Relaxed structures from a DFT study of Ti(CH3)2Cp2 adsorbed on Al-terminated Al3Ti(110) precovered with 2.7 CH3CH(CH2)CH3 per nm²

They can include metastable forms and reference structures, such as a clean host or a free molecule. Learned potentials proposed many of the starting structures, and made any amorphous part.

A slab (Al88C20H45Ti24), relaxed in rev-vdW-DF2 with the first 64 atoms held:
177
Lattice="13.8447 0 0 -3.1364 13.4847 0 0 0 27.5" pbc="T T F"
Al 2.4 0.843 6
Al 9.322 0.843 6
Al 0.277 2.528 6
Al 7.2 2.528 6
Al 5.077 4.214 6
Al 11.999 4.214 6
Al 2.954 5.9 6
Al 9.877 5.9 6
Al 0.832 7.585 6
Al 7.754 7.585 6
Al -1.291 9.271 6
Al 5.631 9.271 6
Al 3.509 10.956 6
Al 10.431 10.956 6
Al 1.386 12.642 6
Al 8.309 12.642 6
Al 0 0 7.355
Ti 6.922 0 7.355
Al 4.8 1.686 7.355
Ti 11.722 1.686 7.355
Ti 2.677 3.371 7.355
Al 9.599 3.371 7.355
Al 0.554 5.057 7.355
Ti 7.477 5.057 7.355
Ti -1.568 6.742 7.355
Al 5.354 6.742 7.355
Ti 3.232 8.428 7.355
Al 10.154 8.428 7.355
Al 1.109 10.114 7.355
Ti 8.031 10.114 7.355
Ti -1.014 11.799 7.355
Al 5.909 11.799 7.355
Al 2.4 0.843 8.71
Al 9.322 0.843 8.71
Al 0.277 2.528 8.71
Al 7.2 2.528 8.71
Al 5.077 4.214 8.71
Al 11.999 4.214 8.71
Al 2.954 5.9 8.71
Al 9.877 5.9 8.71
Al 0.832 7.585 8.71
Al 7.754 7.585 8.71
Al -1.291 9.271 8.71
Al 5.631 9.271 8.71
Al 3.509 10.956 8.71
Al 10.431 10.956 8.71
Al 1.386 12.642 8.71
Al 8.309 12.642 8.71
Ti 0 0 10.066
Al 6.922 0 10.066
Ti 4.8 1.686 10.066
Al 11.722 1.686 10.066
Al 2.677 3.371 10.066
Ti 9.599 3.371 10.066
Ti 0.554 5.057 10.066
Al 7.477 5.057 10.066
Al -1.568 6.742 10.066
Ti 5.354 6.742 10.066
Al 3.232 8.428 10.066
Ti 10.154 8.428 10.066
Ti 1.109 10.114 10.066
Al 8.031 10.114 10.066
Al -1.014 11.799 10.066
Ti 5.909 11.799 10.066
Al 0.277 2.53 11.325
Al 9.88 5.9 11.333
Al 9.325 0.85 11.374
Al 7.203 2.532 11.409
Al 5.082 4.215 11.41
Al 2.959 5.896 11.368
Al -1.295 9.271 11.364
Al 5.632 9.276 11.369
Al 3.512 10.959 11.41
Al 10.435 10.951 11.363
Al 1.39 12.639 11.367
Al 2.389 0.835 11.507
Al 12.005 4.219 11.506
Al 0.829 7.579 11.49
Al 7.761 7.585 11.489
Al 8.31 12.64 11.488
Ti 7.489 5.043 12.747
Ti 12.242 6.767 12.739
Ti 8.031 10.12 12.739
Ti -1 11.774 12.746
Ti 6.931 0.01 12.771
Ti 11.728 1.679 12.764
Ti 2.678 3.391 12.763
Ti 3.256 8.424 12.768
Al 5.952 11.843 12.939
Al 4.77 1.667 12.993
Al 9.639 3.395 12.959
Al 0.542 5.111 12.977
Al 5.422 6.777 12.983
Al 10.093 8.407 12.969
Al 1.103 10.057 12.989
Al 10.71 13.465 13.014
Al 0.285 2.54 13.904
Al 9.881 5.906 13.925
Al 9.333 0.896 14.007
Al 7.198 2.541 14.048
Al 3.006 5.906 13.98
Al -1.31 9.28 13.975
Al 5.642 9.313 13.995
Al 10.453 10.94 13.981
Al 3.52 10.952 14.05
Al 1.416 12.615 13.984
Al 5.101 4.218 14.052
Al 2.425 0.859 14.366
Al 12.006 4.282 14.387
Al 0.841 7.588 14.37
Al 7.731 7.593 14.382
Al 8.302 12.637 14.352
H 4.741 1.894 16.232
H 9.423 4.22 16.218
H 7.562 11.069 16.192
H 2.597 3.392 16.269
H 5.396 6.504 16.268
H 0.549 10.124 16.268
C 7.825 12.138 16.284
C 2.235 0.58 16.38
H 12.442 2.86 16.448
C 12.267 3.947 16.385
C 0.631 7.265 16.371
C 8.079 7.49 16.394
H 2.877 8.973 16.408
H 8.682 6.575 16.518
H -0.441 7.035 16.485
H 10.679 11.858 16.46
H 6.876 12.667 16.498
H 1.143 0.582 16.556
H -0.607 4.428 16.615
H 1.168 6.318 16.579
H 8.767 8.334 16.599
H -0.571 13.027 16.574
H 12.754 0.733 16.739
H 10.982 6.39 16.742
H 5.693 9.053 16.663
H 9.881 2.68 16.973
C 9.84 3.769 17.138
H 6.494 5.352 17.07
H 9.834 10.439 17.148
C 4.44 1.515 17.226
C 5.971 6.315 17.193
H -0.811 9.471 17.222
C 0.28 9.638 17.223
H 4.841 0.493 17.326
C 2.374 2.962 17.262
C 10.067 11.504 17.312
C 2.917 1.536 17.37
H 1.28 2.987 17.398
C 11.226 4.337 17.45
C 6.959 7.455 17.448
C 1.048 8.326 17.399
C 2.556 8.569 17.384
H 3.113 7.633 17.549
C 8.796 12.342 17.453
C 12.266 0.335 17.645
C 6.236 8.791 17.592
C 11.176 5.847 17.684
H 11.356 0.93 17.819
H 6.938 9.61 17.807
H 4.926 2.148 17.985
H 2.826 3.622 18.021
H 9.129 3.966 17.957
H 5.25 6.212 18.02
H 0.51 10.351 18.032
H 12.133 6.215 18.084
H 2.857 9.287 18.163
H 10.705 11.579 18.207
H 2.68 1.173 18.392
H 11.554 3.875 18.404
H 10.381 6.118 18.397
H 7.446 7.25 18.425
H 0.788 7.93 18.404
H 5.488 8.757 18.4
H 8.283 11.994 18.374
H 12.948 0.496 18.496

A slab (Al88C20H45Ti24), relaxed in rev-vdW-DF2 with the first 64 atoms held:
177
Lattice="13.8447 0 0 -3.1364 13.4847 0 0 0 27.5" pbc="T T F"
Al 2.4 0.843 6
Al 9.322 0.843 6
Al 0.277 2.528 6
Al 7.2 2.528 6
Al 5.077 4.214 6
Al 11.999 4.214 6
Al 2.954 5.9 6
Al 9.877 5.9 6
Al 0.832 7.585 6
Al 7.754 7.585 6
Al -1.291 9.271 6
Al 5.631 9.271 6
Al 3.509 10.956 6
Al 10.431 10.956 6
Al 1.386 12.642 6
Al 8.309 12.642 6
Al 0 0 7.355
Ti 6.922 0 7.355
Al 4.8 1.686 7.355
Ti 11.722 1.686 7.355
Ti 2.677 3.371 7.355
Al 9.599 3.371 7.355
Al 0.554 5.057 7.355
Ti 7.477 5.057 7.355
Ti -1.568 6.742 7.355
Al 5.354 6.742 7.355
Ti 3.232 8.428 7.355
Al 10.154 8.428 7.355
Al 1.109 10.114 7.355
Ti 8.031 10.114 7.355
Ti -1.014 11.799 7.355
Al 5.909 11.799 7.355
Al 2.4 0.843 8.71
Al 9.322 0.843 8.71
Al 0.277 2.528 8.71
Al 7.2 2.528 8.71
Al 5.077 4.214 8.71
Al 11.999 4.214 8.71
Al 2.954 5.9 8.71
Al 9.877 5.9 8.71
Al 0.832 7.585 8.71
Al 7.754 7.585 8.71
Al -1.291 9.271 8.71
Al 5.631 9.271 8.71
Al 3.509 10.956 8.71
Al 10.431 10.956 8.71
Al 1.386 12.642 8.71
Al 8.309 12.642 8.71
Ti 0 0 10.066
Al 6.922 0 10.066
Ti 4.8 1.686 10.066
Al 11.722 1.686 10.066
Al 2.677 3.371 10.066
Ti 9.599 3.371 10.066
Ti 0.554 5.057 10.066
Al 7.477 5.057 10.066
Al -1.568 6.742 10.066
Ti 5.354 6.742 10.066
Al 3.232 8.428 10.066
Ti 10.154 8.428 10.066
Ti 1.109 10.114 10.066
Al 8.031 10.114 10.066
Al -1.014 11.799 10.066
Ti 5.909 11.799 10.066
Al 0.275 2.53 11.32
Al 9.88 5.903 11.329
Al 9.322 0.85 11.371
Al 7.199 2.533 11.41
Al 5.079 4.215 11.415
Al 2.958 5.895 11.371
Al -1.296 9.269 11.363
Al 5.632 9.282 11.377
Al 3.508 10.955 11.411
Al 10.433 10.951 11.375
Al 1.389 12.636 11.369
Al 2.384 0.829 11.506
Al 11.999 4.216 11.507
Al 0.826 7.578 11.494
Al 7.762 7.59 11.489
Al 8.318 12.653 11.481
Ti 11.724 1.686 12.739
Ti 12.241 6.758 12.741
Ti 8.04 10.139 12.744
Ti 6.924 0.006 12.769
Ti 2.669 3.381 12.766
Ti 7.487 5.046 12.751
Ti 3.254 8.417 12.768
Ti -1.005 11.767 12.754
Al 10.103 8.409 12.931
Al 4.764 1.665 13.001
Al 9.625 3.387 12.95
Al 0.535 5.103 12.994
Al 5.418 6.772 13.004
Al 1.107 10.057 12.988
Al 5.949 11.841 12.98
Al 10.694 13.453 12.967
Al 0.269 2.528 13.898
Al 9.885 5.901 13.919
Al 9.324 0.89 14.001
Al 2.999 5.895 13.985
Al -1.309 9.276 13.975
Al 5.643 9.306 14.002
Al 3.522 10.947 14.049
Al 10.44 10.924 14.006
Al 1.413 12.613 13.99
Al 7.191 2.533 14.051
Al 5.095 4.214 14.062
Al 2.407 0.843 14.36
Al 11.979 4.246 14.393
Al 0.844 7.585 14.368
Al 7.757 7.611 14.352
Al 8.286 12.607 14.353
H 9.355 4.453 16.237
H 4.725 1.624 16.277
H 2.746 3.331 16.295
C 8.279 7.633 16.329
H 1.551 10 16.27
H 5.713 12.424 16.27
C 2.082 0.578 16.36
H 12.058 2.642 16.363
C 12.114 3.746 16.372
H 5.645 6.538 16.37
C 0.545 7.361 16.371
H 3.304 8.09 16.388
H 8.916 8.532 16.432
C 8.458 12.729 16.372
H 0.992 0.712 16.501
H 10.336 0.986 16.531
H 0.663 6.273 16.541
H 8.95 6.768 16.47
H -0.527 7.57 16.527
H -0.855 12.992 16.546
H 9.458 13.178 16.526
H -0.685 3.993 16.643
H 5.844 9.105 16.65
H 11.211 6.362 16.759
H 8.511 11.706 16.79
H 9.539 2.887 17.047
C 10.533 0.062 17.122
C 9.699 3.97 17.17
H 6.813 5.468 17.182
C 6.073 12.787 17.248
H 4.646 0.188 17.33
C 4.364 1.252 17.253
C 2.471 2.918 17.281
C 6.262 6.416 17.28
C 2.853 7.776 17.346
C 1.177 9.656 17.252
H 0.112 9.934 17.318
C 2.849 1.438 17.376
H 1.386 3.062 17.411
H 2.997 6.686 17.443
C 7.218 7.6 17.439
C 1.372 8.145 17.397
C 11.166 4.295 17.455
C 6.465 8.923 17.549
H 7.161 9.769 17.645
C 11.368 5.79 17.691
H 5.284 13.423 17.681
H 6.197 11.909 17.901
H 4.903 1.804 18.039
H 9.047 4.321 17.986
H 12.392 6.001 18.034
H 1.724 10.21 18.031
H 2.988 3.514 18.051
H 5.577 6.331 18.138
H 3.415 8.265 18.156
H 2.558 1.09 18.388
H 11.949 1.106 18.418
H 11.428 3.78 18.402
H 10.666 6.177 18.446
H 7.758 7.459 18.399
H 0.999 7.862 18.404
H 5.784 8.932 18.415
C 11.028 0.509 18.502
H 10.271 1.116 19.025
H 8.115 13.115 19.129

A slab (Al88C20H45Ti24), relaxed in rev-vdW-DF2 with the first 64 atoms held:
177
Lattice="13.8447 0 0 -3.1364 13.4847 0 0 0 27.5" pbc="T T F"
Al 2.4 0.843 6
Al 9.322 0.843 6
Al 0.277 2.528 6
Al 7.2 2.528 6
Al 5.077 4.214 6
Al 11.999 4.214 6
Al 2.954 5.9 6
Al 9.877 5.9 6
Al 0.832 7.585 6
Al 7.754 7.585 6
Al -1.291 9.271 6
Al 5.631 9.271 6
Al 3.509 10.956 6
Al 10.431 10.956 6
Al 1.386 12.642 6
Al 8.309 12.642 6
Al 0 0 7.355
Ti 6.922 0 7.355
Al 4.8 1.686 7.355
Ti 11.722 1.686 7.355
Ti 2.677 3.371 7.355
Al 9.599 3.371 7.355
Al 0.554 5.057 7.355
Ti 7.477 5.057 7.355
Ti -1.568 6.742 7.355
Al 5.354 6.742 7.355
Ti 3.232 8.428 7.355
Al 10.154 8.428 7.355
Al 1.109 10.114 7.355
Ti 8.031 10.114 7.355
Ti -1.014 11.799 7.355
Al 5.909 11.799 7.355
Al 2.4 0.843 8.71
Al 9.322 0.843 8.71
Al 0.277 2.528 8.71
Al 7.2 2.528 8.71
Al 5.077 4.214 8.71
Al 11.999 4.214 8.71
Al 2.954 5.9 8.71
Al 9.877 5.9 8.71
Al 0.832 7.585 8.71
Al 7.754 7.585 8.71
Al -1.291 9.271 8.71
Al 5.631 9.271 8.71
Al 3.509 10.956 8.71
Al 10.431 10.956 8.71
Al 1.386 12.642 8.71
Al 8.309 12.642 8.71
Ti 0 0 10.066
Al 6.922 0 10.066
Ti 4.8 1.686 10.066
Al 11.722 1.686 10.066
Al 2.677 3.371 10.066
Ti 9.599 3.371 10.066
Ti 0.554 5.057 10.066
Al 7.477 5.057 10.066
Al -1.568 6.742 10.066
Ti 5.354 6.742 10.066
Al 3.232 8.428 10.066
Ti 10.154 8.428 10.066
Ti 1.109 10.114 10.066
Al 8.031 10.114 10.066
Al -1.014 11.799 10.066
Ti 5.909 11.799 10.066
Al 0.832 7.583 11.349
Al 10.43 10.951 11.313
Al 9.32 0.85 11.367
Al 0.28 2.535 11.367
Al 7.198 2.531 11.411
Al 5.077 4.205 11.365
Al 12.009 4.217 11.361
Al 7.753 7.59 11.366
Al 5.63 9.271 11.41
Al 3.51 10.954 11.41
Al 1.388 12.634 11.368
Al 2.389 0.826 11.484
Al 2.953 5.895 11.492
Al 9.882 5.906 11.493
Al -1.296 9.264 11.501
Al 8.324 12.655 11.506
Ti 11.72 1.721 12.746
Ti -1.529 6.722 12.745
Ti -1.021 11.791 12.73
Ti 6.924 0.002 12.772
Ti 2.675 3.345 12.76
Ti 7.463 5.07 12.753
Ti 3.224 8.443 12.758
Ti 8.04 10.102 12.765
Al 0.01 0.028 12.952
Al 4.752 1.64 13.01
Al 9.612 3.43 12.987
Al 0.627 5.088 12.971
Al 5.302 6.717 12.973
Al 10.173 8.376 12.991
Al 1.076 10.097 12.966
Al 5.948 11.828 13.001
Al 10.428 10.963 13.885
Al 9.306 0.878 13.984
Al 7.195 2.544 14.048
Al 0.273 2.556 13.992
Al 5.09 4.188 13.975
Al 12.027 4.221 13.974
Al 0.833 7.596 13.957
Al 7.716 7.584 13.978
Al 3.521 10.955 14.046
Al 1.397 12.602 13.99
Al 5.625 9.278 14.05
Al 2.388 0.845 14.352
Al 2.993 5.948 14.377
Al 9.882 5.88 14.399
Al -1.287 9.239 14.374
Al 8.303 12.649 14.364
H 5.664 6.095 16.197
C 2.125 0.331 16.317
H 8.965 3.453 16.326
C -1.657 9.646 16.348
H 1.195 9.664 16.312
H 7.934 10.171 16.298
H 5.95 11.87 16.254
H -2.005 13.329 16.332
H 11.472 3.677 16.377
C 2.821 5.687 16.397
C 9.884 6.14 16.426
H 4.133 8.186 16.374
H -1.877 10.73 16.383
C 8.589 12.923 16.369
H 11.518 0.51 16.548
H 3.777 2.57 16.486
H 1.157 3.008 16.479
H 2.778 4.595 16.527
H 9.676 12.794 16.531
H -0.285 13.006 16.506
H 10.684 6.887 16.58
H 11.23 9.133 16.559
H 1.81 6.058 16.651
H 8.934 6.658 16.661
H -0.098 7.353 16.699
H 0.536 11.128 17.08
H 5.28 4.64 17.157
C 5.256 5.742 17.162
C 0.692 10.047 17.218
C 6.297 12.245 17.234
C 8.933 3.952 17.311
C 11.422 4.285 17.302
H 12.258 5.002 17.284
C 8.194 10.585 17.288
H 6.01 13.307 17.305
C 2.233 1.369 17.441
H 0.114 1.9 17.413
C 3.609 2.038 17.44
C 1.099 2.394 17.398
H 7.945 4.427 17.411
C 10.064 4.978 17.419
C 3.841 6.279 17.383
C 3.84 7.807 17.369
H 9.277 10.442 17.432
C 7.81 12.063 17.377
H 4.413 1.291 17.544
C -0.636 9.327 17.454
C -0.436 7.824 17.64
H 2.841 8.208 17.589
H -1.376 7.332 17.932
H 5.942 6.089 17.953
H 7.667 9.988 18.05
H 5.749 11.692 18.014
H 9.021 3.172 18.085
H 11.588 3.585 18.136
H 4.546 8.218 18.109
H 1.38 9.912 18.067
H 1.148 3.092 18.249
H 3.711 2.768 18.259
H 2.134 0.825 18.403
H 10.015 5.415 18.438
H 3.53 5.959 18.4
H 0.318 7.608 18.414
H -1.053 9.719 18.404
H 8.087 12.414 18.392

A slab (Al88C20H45Ti24), relaxed in rev-vdW-DF2 with the first 64 atoms held:
177
Lattice="13.8447 0 0 -3.1364 13.4847 0 0 0 27.5" pbc="T T F"
Al 2.4 0.843 6
Al 9.322 0.843 6
Al 0.277 2.528 6
Al 7.2 2.528 6
Al 5.077 4.214 6
Al 11.999 4.214 6
Al 2.954 5.9 6
Al 9.877 5.9 6
Al 0.832 7.585 6
Al 7.754 7.585 6
Al -1.291 9.271 6
Al 5.631 9.271 6
Al 3.509 10.956 6
Al 10.431 10.956 6
Al 1.386 12.642 6
Al 8.309 12.642 6
Al 0 0 7.355
Ti 6.922 0 7.355
Al 4.8 1.686 7.355
Ti 11.722 1.686 7.355
Ti 2.677 3.371 7.355
Al 9.599 3.371 7.355
Al 0.554 5.057 7.355
Ti 7.477 5.057 7.355
Ti -1.568 6.742 7.355
Al 5.354 6.742 7.355
Ti 3.232 8.428 7.355
Al 10.154 8.428 7.355
Al 1.109 10.114 7.355
Ti 8.031 10.114 7.355
Ti -1.014 11.799 7.355
Al 5.909 11.799 7.355
Al 2.4 0.843 8.71
Al 9.322 0.843 8.71
Al 0.277 2.528 8.71
Al 7.2 2.528 8.71
Al 5.077 4.214 8.71
Al 11.999 4.214 8.71
Al 2.954 5.9 8.71
Al 9.877 5.9 8.71
Al 0.832 7.585 8.71
Al 7.754 7.585 8.71
Al -1.291 9.271 8.71
Al 5.631 9.271 8.71
Al 3.509 10.956 8.71
Al 10.431 10.956 8.71
Al 1.386 12.642 8.71
Al 8.309 12.642 8.71
Ti 0 0 10.066
Al 6.922 0 10.066
Ti 4.8 1.686 10.066
Al 11.722 1.686 10.066
Al 2.677 3.371 10.066
Ti 9.599 3.371 10.066
Ti 0.554 5.057 10.066
Al 7.477 5.057 10.066
Al -1.568 6.742 10.066
Ti 5.354 6.742 10.066
Al 3.232 8.428 10.066
Ti 10.154 8.428 10.066
Ti 1.109 10.114 10.066
Al 8.031 10.114 10.066
Al -1.014 11.799 10.066
Ti 5.909 11.799 10.066
Al 5.632 9.273 11.343
Al 1.38 12.639 11.319
Al 0.272 2.533 11.369
Al 7.191 2.532 11.37
Al 5.074 4.216 11.409
Al 11.998 4.211 11.411
Al 2.957 5.898 11.409
Al 9.886 5.895 11.361
Al 0.839 7.581 11.372
Al 10.429 10.961 11.364
Al 8.311 12.645 11.358
Al 2.394 0.843 11.492
Al 9.312 0.839 11.49
Al 7.766 7.59 11.501
Al -1.285 9.271 11.494
Al 3.497 10.957 11.509
Ti 6.882 0.023 12.746
Ti 8.024 10.139 12.75
Ti -1.024 11.792 12.735
Ti 11.735 1.677 12.753
Ti 2.663 3.385 12.762
Ti 7.491 5.039 12.758
Ti -1.554 6.736 12.773
Ti 3.247 8.41 12.762
Al 0.558 5.053 12.946
Al 1.103 10.091 12.945
Al 0.047 0.04 12.965
Al 4.742 1.685 12.98
Al 9.584 3.31 12.977
Al 5.392 6.745 12.983
Al 10.15 8.427 13.015
Al 5.877 11.846 13.014
Al 5.629 9.277 13.94
Al 1.364 12.645 13.897
Al 7.159 2.531 13.985
Al 0.262 2.559 13.991
Al 2.967 5.89 14.049
Al 9.908 5.868 13.972
Al 0.853 7.547 14.001
Al 10.413 10.973 13.983
Al 8.32 12.636 13.968
Al 5.069 4.216 14.05
Al 12.004 4.207 14.051
Al -1.276 9.285 14.343
Al 2.383 0.855 14.36
Al 9.349 0.863 14.393
Al 7.737 7.537 14.372
Al 3.51 10.956 14.372
H 8.235 4.871 16.208
H 4.589 1.967 16.275
H 2.401 3.377 16.306
H 5.843 5.858 16.296
C -0.809 9.668 16.301
H -0.579 10.75 16.319
H 8.761 13.38 16.337
C 2.159 0.532 16.368
C 9.112 0.814 16.419
H 11.465 2.377 16.374
C 7.941 7.735 16.394
H 3.613 8.44 16.356
H 1.974 11.213 16.39
C 3.082 11.237 16.351
H 1.062 0.463 16.513
H 11.266 7.511 16.521
H 9.005 8.005 16.517
H 0.153 9.15 16.467
H 10.211 9.948 16.483
H 5.643 10.158 16.619
H 3.366 12.287 16.555
H -0.585 13.002 16.559
H 5.407 13.362 16.57
H 8.398 1.627 16.655
H 7.376 8.643 16.668
C 8.448 5.354 17.178
H 9.523 5.597 17.21
H 2.101 8.793 17.218
H 7.672 12.244 17.191
C 4.291 1.573 17.264
C 2.155 2.913 17.276
C 6.098 6.241 17.301
C 3.197 8.872 17.283
C 8.156 13.232 17.255
H 4.742 0.574 17.373
C 10.282 0.884 17.416
C 2.765 1.515 17.381
C 10.993 2.237 17.363
H 1.055 2.879 17.362
C 7.583 6.6 17.367
C -1.774 9.316 17.439
C 10.8 10.166 17.394
H 11.04 11.242 17.392
H 10.29 3.069 17.521
H 5.464 7.119 17.49
C 11.756 7.819 17.461
C 3.637 10.324 17.457
H -1.168 7.221 17.556
C 5.156 10.434 17.574
H 5.466 11.464 17.81
H 4.73 2.232 18.031
H 8.248 4.609 17.966
H 5.836 5.461 18.034
H 11.786 2.307 18.125
H 2.536 3.576 18.069
H 3.53 8.248 18.128
H 8.872 13.208 18.092
H 11.089 7.556 18.297
H 10.141 9.962 18.253
H 9.844 0.779 18.431
H 2.529 1.129 18.395
H 7.784 6.98 18.391
H -1.262 9.558 18.394
H 5.555 9.769 18.355
H 3.212 10.681 18.418

A slab (Al88C32H61Ti25, net moment 0.2 μB), relaxed in rev-vdW-DF2 with the first 64 atoms held:
206
Lattice="13.8447 0 0 -3.1364 13.4847 0 0 0 27.5" pbc="T T F"
Al 2.4 0.843 6
Al 9.322 0.843 6
Al 0.277 2.528 6
Al 7.2 2.528 6
Al 5.077 4.214 6
Al 11.999 4.214 6
Al 2.954 5.9 6
Al 9.877 5.9 6
Al 0.832 7.585 6
Al 7.754 7.585 6
Al -1.291 9.271 6
Al 5.631 9.271 6
Al 3.509 10.956 6
Al 10.431 10.956 6
Al 1.386 12.642 6
Al 8.309 12.642 6
Al 0 0 7.355
Ti 6.922 0 7.355
Al 4.8 1.686 7.355
Ti 11.722 1.686 7.355
Ti 2.677 3.371 7.355
Al 9.599 3.371 7.355
Al 0.554 5.057 7.355
Ti 7.477 5.057 7.355
Ti -1.568 6.742 7.355
Al 5.354 6.742 7.355
Ti 3.232 8.428 7.355
Al 10.154 8.428 7.355
Al 1.109 10.114 7.355
Ti 8.031 10.114 7.355
Ti -1.014 11.799 7.355
Al 5.909 11.799 7.355
Al 2.4 0.843 8.71
Al 9.322 0.843 8.71
Al 0.277 2.528 8.71
Al 7.2 2.528 8.71
Al 5.077 4.214 8.71
Al 11.999 4.214 8.71
Al 2.954 5.9 8.71
Al 9.877 5.9 8.71
Al 0.832 7.585 8.71
Al 7.754 7.585 8.71
Al -1.291 9.271 8.71
Al 5.631 9.271 8.71
Al 3.509 10.956 8.71
Al 10.431 10.956 8.71
Al 1.386 12.642 8.71
Al 8.309 12.642 8.71
Ti 0 0 10.066
Al 6.922 0 10.066
Ti 4.8 1.686 10.066
Al 11.722 1.686 10.066
Al 2.677 3.371 10.066
Ti 9.599 3.371 10.066
Ti 0.554 5.057 10.066
Al 7.477 5.057 10.066
Al -1.568 6.742 10.066
Ti 5.354 6.742 10.066
Al 3.232 8.428 10.066
Ti 10.154 8.428 10.066
Ti 1.109 10.114 10.066
Al 8.031 10.114 10.066
Al -1.014 11.799 10.066
Ti 5.909 11.799 10.066
Al 0.278 2.532 11.337
Al 2.952 5.903 11.33
Al 9.875 5.901 11.331
Al 5.63 9.27 11.328
Al 1.391 12.648 11.325
Al 9.329 0.842 11.396
Al 7.206 2.523 11.369
Al -1.296 9.279 11.381
Al 10.427 10.957 11.412
Al 8.311 12.642 11.409
Al 2.403 0.844 11.496
Al 5.073 4.21 11.489
Al 12.004 4.225 11.496
Al 0.829 7.587 11.453
Al 7.746 7.577 11.501
Al 3.506 10.951 11.502
Ti 6.917 0.018 12.747
Ti 2.643 3.396 12.743
Ti 7.499 5.013 12.743
Ti 12.254 6.788 12.74
Ti 11.74 1.673 12.764
Ti 3.251 8.399 12.755
Ti 8.016 10.128 12.766
Ti -0.998 11.786 12.753
Al 4.77 1.72 12.999
Al 9.654 3.38 12.993
Al 0.503 5.077 12.963
Al 5.397 6.704 12.976
Al 10.102 8.429 12.986
Al 1.136 10.071 13.042
Al 5.884 11.801 12.959
Al -3.107 13.481 12.97
Al 0.276 2.523 13.929
Al 2.957 5.905 13.905
Al 9.878 5.905 13.916
Al 5.635 9.267 13.911
Al 1.407 12.634 13.9
Al 9.334 0.841 14.028
Al 7.234 2.514 13.979
Al -1.329 9.29 13.993
Al 8.308 12.641 14.048
Al 10.426 10.97 14.063
Al 0.798 7.562 14.279
Al 2.374 0.844 14.376
Al 5.103 4.212 14.371
Al 11.999 4.239 14.356
Al 7.746 7.582 14.364
Al 3.563 11.027 14.384
H 5.403 13.046 16.189
H 10.482 2.346 16.281
C 12.355 4.553 16.343
H 9.735 9.029 16.284
H 10.646 13.39 16.329
H 6.05 0.02 16.377
C 2.685 0.552 16.376
H 7.492 3.707 16.432
C 4.769 4.204 16.381
H -0.411 4.329 16.445
C 7.545 7.201 16.361
C 0.86 7.474 16.376
C 3.728 10.773 16.411
H -0.077 12.999 16.444
H 3.68 4.026 16.47
H 12.271 5.647 16.477
H 7.978 6.196 16.496
H 6.455 7.073 16.513
H 1.503 8.365 16.511
H 4.503 9.996 16.547
H 7.367 9.991 16.549
H 3.551 1.202 16.601
H 0.529 2.399 16.569
H 1.326 6.513 16.607
H -0.19 7.573 16.666
H 2.776 10.274 16.678
H 12.093 1.807 16.788
H 5.47 2.2 16.75
H 4.952 5.229 16.761
H 9.648 4.703 16.872
H 0.568 10.574 16.946
C 11.213 2.383 17.11
H 10.191 7.533 17.135
C 5.526 3.186 17.25
H 3.711 7.51 17.183
C 9.591 8.454 17.218
H 6.184 11.835 17.229
C 5.368 12.568 17.184
H -2.297 12.185 17.281
C -2.674 13.221 17.286
C 6.999 3.549 17.407
C 11.554 3.835 17.446
C 8.108 8.148 17.429
H -1.611 9.082 17.432
C 3.997 11.925 17.394
C 2.912 12.996 17.356
C 1.607 0.739 17.454
C 1.077 2.168 17.5
C 7.315 9.449 17.51
H 1.905 12.582 17.512
H 1.892 2.904 17.584
H 6.253 9.254 17.733
C 10.277 4.605 17.774
H 7.555 2.759 17.939
C 0.268 10.192 17.922
H 5.562 13.352 17.934
H 10.762 1.867 17.975
H 7.106 4.487 17.978
H 9.989 9.058 18.049
H 6.219 0.278 18.129
H 10.502 5.618 18.142
H 10.428 13.313 18.096
C 3.342 7.45 18.207
C -0.885 9.404 18.176
H 0.377 2.321 18.338
H 2.568 5.357 18.339
H 7.71 10.117 18.293
H 2.084 0.532 18.436
H 12.176 3.828 18.364
H 8.013 7.639 18.412
H 4.004 11.501 18.425
H 9.679 4.09 18.541
H 3.843 2.703 18.573
C 4.887 3.042 18.639
H -1.259 6.54 18.726
Ti 1.049 8.04 18.712
C 2.741 6.32 18.814
H 0.15 5.457 18.908
H 3.739 9.502 18.982
C 3.341 8.505 19.149
C 0.947 10.381 19.147
H 4.898 4.013 19.164
C -0.293 6.41 19.236
H 5.438 2.317 19.261
H 1.861 10.95 19.289
C -0.926 9.112 19.559
C 2.387 6.666 20.142
H -1.691 8.534 20.066
C 0.213 9.703 20.161
H -0.489 6.342 20.318
C 2.755 8.017 20.351
H 1.908 6.011 20.863
H 0.459 9.674 21.219
H 2.633 8.578 21.273
